Relaxed crystal structures

LuIrO4 (Cmmm), relaxed in r2SCAN:
{"group": "Cmmm", "cell": {"a": 6.687, "b": 6.848, "c": 3.236}, "sites": [["Lu", "2a", 0, 0, 0], ["Ir", "2c", 0.5, 0, 0.5], ["O", "4h", 0.2153, 0, 0.5], ["O", "4i", 0, 0.3255, 0]]}

LuIrO4 (P21/c), relaxed in r2SCAN:
{"group": "P2_1/c", "cell": {"a": 5.775, "b": 4.802, "c": 5.61, "beta": 110.07}, "sites": [["Ir", "2a", 0, 0, 0], ["Lu", "2d", 0.5, 0, 0.5], ["O", "4e", 0.3267, 0.1597, 0.1185], ["O", "4e", 0.8715, 0.2891, 0.1717]]}

LuIrO4 (Cmmm), no spin, relaxed in r2SCAN:
{"group": "Cmmm", "cell": {"a": 6.715, "b": 6.848, "c": 3.215}, "sites": [["Lu", "2a", 0, 0, 0], ["Ir", "2c", 0.5, 0, 0.5], ["O", "4h", 0.2139, 0, 0.5], ["O", "4i", 0, 0.3272, 0]]}

LuIrO4 (P2/c), relaxed in r2SCAN:
{"group": "P2/c", "cell": {"a": 4.76, "b": 5.69, "c": 5.394, "beta": 94.34}, "sites": [["Ir", "2e", 0, 0.1452, 0.25], ["Lu", "2f", 0.5, 0.6745, 0.25], ["O", "4g", 0.2114, 0.8956, 0.4487], ["O", "4g", 0.2536, 0.3774, 0.395]]}

LuIrO4 (Pnma), relaxed in r2SCAN:
{"group": "Pbnm", "cell": {"a": 5.149, "b": 9.583, "c": 6.224}, "sites": [["Ir", "4a", 0, 0, 0], ["Lu", "4c", 0.0573, 0.3073, 0.25], ["O", "4c", 0.227, 0.0466, 0.25], ["O", "4c", 0.7779, 0.945, 0.25], ["O", "8d", 0.8533, 0.1821, 0.0057]]}

LuIrO4 (Pnnm), relaxed in r2SCAN:
{"group": "Pnnm", "cell": {"a": 5.225, "b": 9.562, "c": 6.235}, "sites": [["Ir", "4e", 0, 0, 0.2451], ["Lu", "4g", 0.06, 0.3043, 0], ["O", "4g", 0.2055, 0.068, 0], ["O", "4g", 0.2392, 0.0388, 0.5], ["O", "8h", 0.8522, 0.1818, 0.2474]]}

LuIrO4 (P21/c), relaxed in r2SCAN:
{"group": "P2_1/c", "cell": {"a": 5.438, "b": 4.867, "c": 11.295, "beta": 110.54}, "sites": [["Ir", "4e", 0.9785, 0.0785, 0.1302], ["Lu", "4e", 0.3664, 0.532, 0.1186], ["O", "4e", 0.3297, 0.9384, 0.1993], ["O", "4e", 0.3531, 0.743, 0.9423], ["O", "4e", 0.076, 0.244, 0.9877], ["O", "4e", 0.123, 0.405, 0.2363]]}

LuIrO4 (C2/m), relaxed in r2SCAN:
{"group": "C2/m", "cell": {"a": 10.327, "b": 6.264, "c": 5.116, "beta": 105.4}, "sites": [["Ir", "4g", 0, 0.2397, 0], ["Lu", "4i", 0.187, 0.5, 0.5545], ["O", "4i", 0.0513, 0, 0.8138], ["O", "4i", 0.0389, 0.5, 0.7838], ["O", "8j", 0.1749, 0.2512, 0.2497]]}

LuIrO4 (P21/c), relaxed in r2SCAN:
{"group": "P2_1/c", "cell": {"a": 7.476, "b": 5.259, "c": 7.263, "beta": 98.59}, "sites": [["Lu", "4e", 0.3483, 0.779, 0.114], ["Ir", "4e", 0.1624, 0.2696, 0.3016], ["O", "4e", 0.1691, 0.1152, 0.0569], ["O", "4e", 0.0632, 0.6004, 0.1924], ["O", "4e", 0.3919, 0.4707, 0.322], ["O", "4e", 0.3086, 0.9779, 0.3836]]}

LuIrO4 (Cmc21), relaxed in r2SCAN:
{"group": "Cmc2_1", "cell": {"a": 3.82, "b": 14.901, "c": 5.22}, "sites": [["Lu", "4a", 0.5, 0.1919, 0.76], ["Ir", "4a", 0, 0.0871, 0.3299], ["O", "4a", 0.5, 0.1042, 0.3693], ["O", "4a", 0, 0.0223, 0.6482], ["O", "4a", 0, 0.2001, 0.5374], ["O", "4a", 0, 0.1681, 1.0317]]}

LuSbO4 (P21/c), no spin, relaxed in r2SCAN:
{"group": "P2_1/c", "cell": {"a": 7.541, "b": 5.27, "c": 7.417, "beta": 98.53}, "sites": [["Lu", "4e", 0.3541, 0.7742, 0.1158], ["Sb", "4e", 0.1636, 0.2673, 0.3088], ["O", "4e", 0.1714, 0.1124, 0.0626], ["O", "4e", 0.0691, 0.5941, 0.1908], ["O", "4e", 0.3897, 0.4713, 0.3231], ["O", "4e", 0.3181, 0.9807, 0.3845]]}

LuSbO4 (Pnnm), no spin, relaxed in r2SCAN:
{"group": "Pnnm", "cell": {"a": 5.235, "b": 10.002, "c": 6.166}, "sites": [["Sb", "4e", 0, 0, 0.2454], ["Lu", "4g", 0.0494, 0.2965, 0], ["O", "4g", 0.2102, 0.075, 0], ["O", "4g", 0.2413, 0.0448, 0.5], ["O", "8h", 0.8411, 0.1743, 0.2494]]}

LuIrO4 (P21/c), relaxed in HSE06:
{"group": "P2_1/c", "cell": {"a": 7.472, "b": 5.267, "c": 7.296, "beta": 99.06}, "sites": [["Lu", "4e", 0.3477, 0.7799, 0.1143], ["Ir", "4e", 0.1631, 0.2657, 0.3028], ["O", "4e", 0.1717, 0.1174, 0.0586], ["O", "4e", 0.0596, 0.602, 0.1959], ["O", "4e", 0.3882, 0.4668, 0.3211], ["O", "4e", 0.3098, 0.9777, 0.3828]]}

LuIrO4 (Pnnm), relaxed in HSE06:
{"group": "Pnnm", "cell": {"a": 5.244, "b": 9.62, "c": 6.202}, "sites": [["Ir", "4e", 0, 0, 0.2453], ["Lu", "4g", 0.0576, 0.3035, 0], ["O", "4g", 0.2021, 0.068, 0], ["O", "4g", 0.2364, 0.0397, 0.5], ["O", "8h", 0.8523, 0.1785, 0.2479]]}

LuIrO4 (C2/m), relaxed in r2SCAN:
{"group": "C2/m", "cell": {"a": 12.519, "b": 7.215, "c": 10.314, "beta": 112.61}, "sites": [["Lu", "4g", 0, 0.2431, 0], ["Lu", "4i", 0.1754, 0, 0.3143], ["Lu", "4i", 0.2589, 0, 0.0286], ["Ir", "4i", 0.3246, 0, 0.7086], ["Ir", "8j", 0.0708, 0.2495, 0.6921], ["O", "4h", 0, 0.2809, 0.5], ["O", "4i", 0.0033, 0, 0.6734], ["O", "4i", 0.1112, 0, 0.0924], ["O", "4i", 0.2989, 0, 0.5243], ["O", "4i", 0.3574, 0, 0.2658], ["O", "4i", 0.3794, 0, 0.9197], ["O", "8j", 0.0677, 0.285, 0.2572], ["O", "8j", 0.1422, 0.2216, 0.8954], ["O", "8j", 0.2244, 0.2142, 0.6893]]}

LuSbO4 (C2/m), no spin, relaxed in r2SCAN:
{"group": "C2/m", "cell": {"a": 12.7, "b": 7.321, "c": 10.483, "beta": 112.85}, "sites": [["Lu", "4g", 0, 0.2389, 0], ["Lu", "4i", 0.1773, 0, 0.3178], ["Lu", "4i", 0.257, 0, 0.0256], ["Sb", "4i", 0.3224, 0, 0.7069], ["Sb", "8j", 0.0686, 0.2482, 0.6939], ["O", "4h", 0, 0.304, 0.5], ["O", "4i", 0.0027, 0, 0.6645], ["O", "4i", 0.1117, 0, 0.0951], ["O", "4i", 0.2879, 0, 0.5176], ["O", "4i", 0.3701, 0, 0.2596], ["O", "4i", 0.3786, 0, 0.9147], ["O", "8j", 0.0676, 0.2897, 0.2582], ["O", "8j", 0.1407, 0.2212, 0.9005], ["O", "8j", 0.2206, 0.208, 0.6946]]}
